Relaxed structures: Fm-3m PbSe(100) on Fm-3m AgCl(100)

4 cells of PbSe(100) on 5 of AgCl(100), with [01-1] along [01-3]; the film is strained by +0.1% and +0.1% in the plane and +0.2% along its normal. The learned potential PET-MAD placed the film on the substrate, for up to three pairs of terminations. DFT then relaxed up to 6 Å on each side of the interface, with the rest of the substrate held and the rest of the film rigid, and the same atoms of each slab alone.

The interface (40 Ag, 40 Cl, 32 Pb and 32 Se atoms), relaxed in r2SCAN+rVV10:
144
Lattice="3.8906 7.7811 0 -7.7811 3.8906 0 0 0 57.6" pbc="T T F"
Cl 0.009 0.025 6.901
Cl -3.882 3.916 6.901
Cl 0.009 3.916 6.901
Cl -3.882 7.806 6.901
Cl 0.009 7.806 6.901
Ag -1.936 1.965 7.111
Ag -5.827 5.856 7.111
Ag -1.936 5.856 7.111
Ag 1.954 5.856 7.111
Ag -1.936 9.746 7.111
Ag -7.759 3.911 9.68
Ag -3.868 3.911 9.68
Ag 0.022 3.911 9.68
Ag -3.868 7.801 9.68
Ag 0.022 7.801 9.68
Cl -1.923 1.969 9.809
Cl -5.814 5.86 9.809
Cl -1.923 5.86 9.809
Cl 1.968 5.86 9.809
Cl -1.923 9.75 9.809
Cl 0 0 12.529
Ag -1.945 1.945 12.529
Cl -3.891 3.891 12.529
Cl 0 3.891 12.529
Ag -5.836 5.836 12.529
Ag -1.945 5.836 12.529
Ag 1.945 5.836 12.529
Cl -3.891 7.781 12.529
Cl 0 7.781 12.529
Ag -1.945 9.726 12.529
Ag 0 0 15.28
Cl -1.945 1.945 15.28
Ag -3.891 3.891 15.28
Ag 0 3.891 15.28
Cl -5.836 5.836 15.28
Cl -1.945 5.836 15.28
Cl 1.945 5.836 15.28
Ag -3.891 7.781 15.28
Ag 0 7.781 15.28
Cl -1.945 9.726 15.28
Cl 0 0 18.031
Ag -1.945 1.945 18.031
Cl -3.891 3.891 18.031
Cl 0 3.891 18.031
Ag -5.836 5.836 18.031
Ag -1.945 5.836 18.031
Ag 1.945 5.836 18.031
Cl -3.891 7.781 18.031
Cl 0 7.781 18.031
Ag -1.945 9.726 18.031
Ag 0 0 20.782
Cl -1.945 1.945 20.782
Ag -3.891 3.891 20.782
Ag 0 3.891 20.782
Cl -5.836 5.836 20.782
Cl -1.945 5.836 20.782
Cl 1.945 5.836 20.782
Ag -3.891 7.781 20.782
Ag 0 7.781 20.782
Cl -1.945 9.726 20.782
Cl -3.86 7.74 23.443
Ag -1.916 1.905 23.495
Ag -5.81 5.691 23.502
Ag -1.811 5.79 23.504
Ag 1.874 5.793 23.505
Ag -1.916 9.787 23.508
Cl 0.05 3.757 23.602
Cl -3.77 3.876 23.607
Cl 3.821 7.719 23.604
Cl 0.004 7.838 23.606
Ag -3.862 7.736 26.075
Cl -5.622 5.641 26.198
Cl 1.816 5.598 26.196
Cl -1.757 5.989 26.202
Cl -2.119 9.847 26.201
Cl -1.922 1.911 26.303
Ag 0.148 3.619 26.584
Ag -3.636 3.979 26.573
Ag 3.671 7.617 26.566
Ag -0.101 7.982 26.561
Pb -3.899 7.762 29.11
Se 0.951 2.916 29.249
Pb -5.831 3.866 29.203
Se -2.933 4.785 29.246
Pb -0.007 5.808 29.203
Se 2.967 6.811 29.245
Se -0.914 8.687 29.244
Pb -1.944 1.915 29.375
Se -3.875 7.748 32.053
Pb 0.985 2.901 32.197
Se -5.821 3.857 32.174
Pb -2.921 4.831 32.194
Se 0.015 5.802 32.173
Pb 2.945 6.775 32.194
Pb -0.961 8.707 32.192
Se -1.929 1.911 32.298
Pb -1.928 1.909 35.317
Se 0.99 2.882 35.317
Pb -5.819 3.854 35.317
Se -2.901 4.827 35.317
Pb 0.017 5.8 35.317
Se 2.935 6.772 35.317
Pb -3.874 7.745 35.317
Se -0.956 8.718 35.317
Se -1.928 1.909 38.396
Pb 0.99 2.882 38.396
Se -5.819 3.854 38.396
Pb -2.901 4.827 38.396
Se 0.017 5.8 38.396
Pb 2.935 6.772 38.396
Se -3.874 7.745 38.396
Pb -0.956 8.718 38.396
Pb -1.928 1.909 41.475
Se 0.99 2.882 41.475
Pb -5.819 3.854 41.475
Se -2.901 4.827 41.475
Pb 0.017 5.8 41.475
Se 2.935 6.772 41.475
Pb -3.874 7.745 41.475
Se -0.956 8.718 41.475
Se -1.928 1.909 44.554
Pb 0.99 2.882 44.554
Se -5.819 3.854 44.554
Pb -2.901 4.827 44.554
Se 0.017 5.8 44.554
Pb 2.935 6.772 44.554
Se -3.874 7.745 44.554
Pb -0.956 8.718 44.554
Pb -1.929 1.906 47.762
Se 0.992 2.871 47.753
Pb -5.819 3.851 47.762
Se -2.898 4.817 47.753
Pb 0.017 5.796 47.762
Se 2.938 6.762 47.753
Pb -3.874 7.742 47.762
Se -0.953 8.707 47.753
Pb 0.975 2.892 50.636
Pb -2.915 4.837 50.636
Pb 2.92 6.783 50.636
Pb -0.97 8.728 50.636
Se -1.925 1.894 50.656
Se -5.816 3.839 50.656
Se 0.02 5.785 50.656
Se -3.871 7.73 50.656

The strained slab of Fm-3m PbSe(100) alone (32 Pb and 32 Se atoms), relaxed in r2SCAN+rVV10:
64
Lattice="3.8906 7.7811 0 -7.7811 3.8906 0 0 0 34.56" pbc="T T F"
Pb -1.938 1.952 6.616
Se 0.982 2.865 6.577
Pb -5.841 3.893 6.618
Se -2.903 4.812 6.576
Pb -0.006 5.838 6.617
Se 2.933 6.758 6.577
Pb -3.883 7.788 6.619
Se -0.964 8.701 6.576
Se -1.937 1.902 9.497
Pb 0.984 2.887 9.485
Se -5.825 3.848 9.498
Pb -2.912 4.832 9.484
Se 0.011 5.793 9.497
Pb 2.925 6.776 9.485
Se -3.882 7.738 9.499
Pb -0.963 8.723 9.484
Pb -1.935 1.917 12.665
Se 0.983 2.89 12.665
Pb -5.826 3.862 12.665
Se -2.908 4.835 12.665
Pb 0.01 5.808 12.665
Se 2.928 6.78 12.665
Pb -3.881 7.753 12.665
Se -0.963 8.725 12.665
Se -1.935 1.917 15.743
Pb 0.983 2.89 15.743
Se -5.826 3.862 15.743
Pb -2.908 4.835 15.743
Se 0.01 5.808 15.743
Pb 2.928 6.78 15.743
Se -3.881 7.753 15.743
Pb -0.963 8.725 15.743
Pb -1.935 1.917 18.823
Se 0.983 2.89 18.823
Pb -5.826 3.862 18.823
Se -2.908 4.835 18.823
Pb 0.01 5.808 18.823
Se 2.928 6.78 18.823
Pb -3.881 7.753 18.823
Se -0.963 8.725 18.823
Se -1.935 1.917 21.902
Pb 0.983 2.89 21.902
Se -5.826 3.862 21.902
Pb -2.908 4.835 21.902
Se 0.01 5.808 21.902
Pb 2.928 6.78 21.902
Se -3.881 7.753 21.902
Pb -0.963 8.725 21.902
Pb -1.936 1.914 25.109
Se 0.985 2.879 25.1
Pb -5.826 3.859 25.109
Se -2.905 4.825 25.1
Pb 0.01 5.804 25.109
Se 2.931 6.77 25.1
Pb -3.881 7.75 25.109
Se -0.96 8.715 25.1
Se -1.933 1.902 28.004
Pb 0.968 2.9 27.983
Se -5.823 3.847 28.004
Pb -2.922 4.845 27.983
Se 0.013 5.793 28.004
Pb 2.913 6.79 27.983
Se -3.878 7.738 28.004
Pb -0.977 8.736 27.983
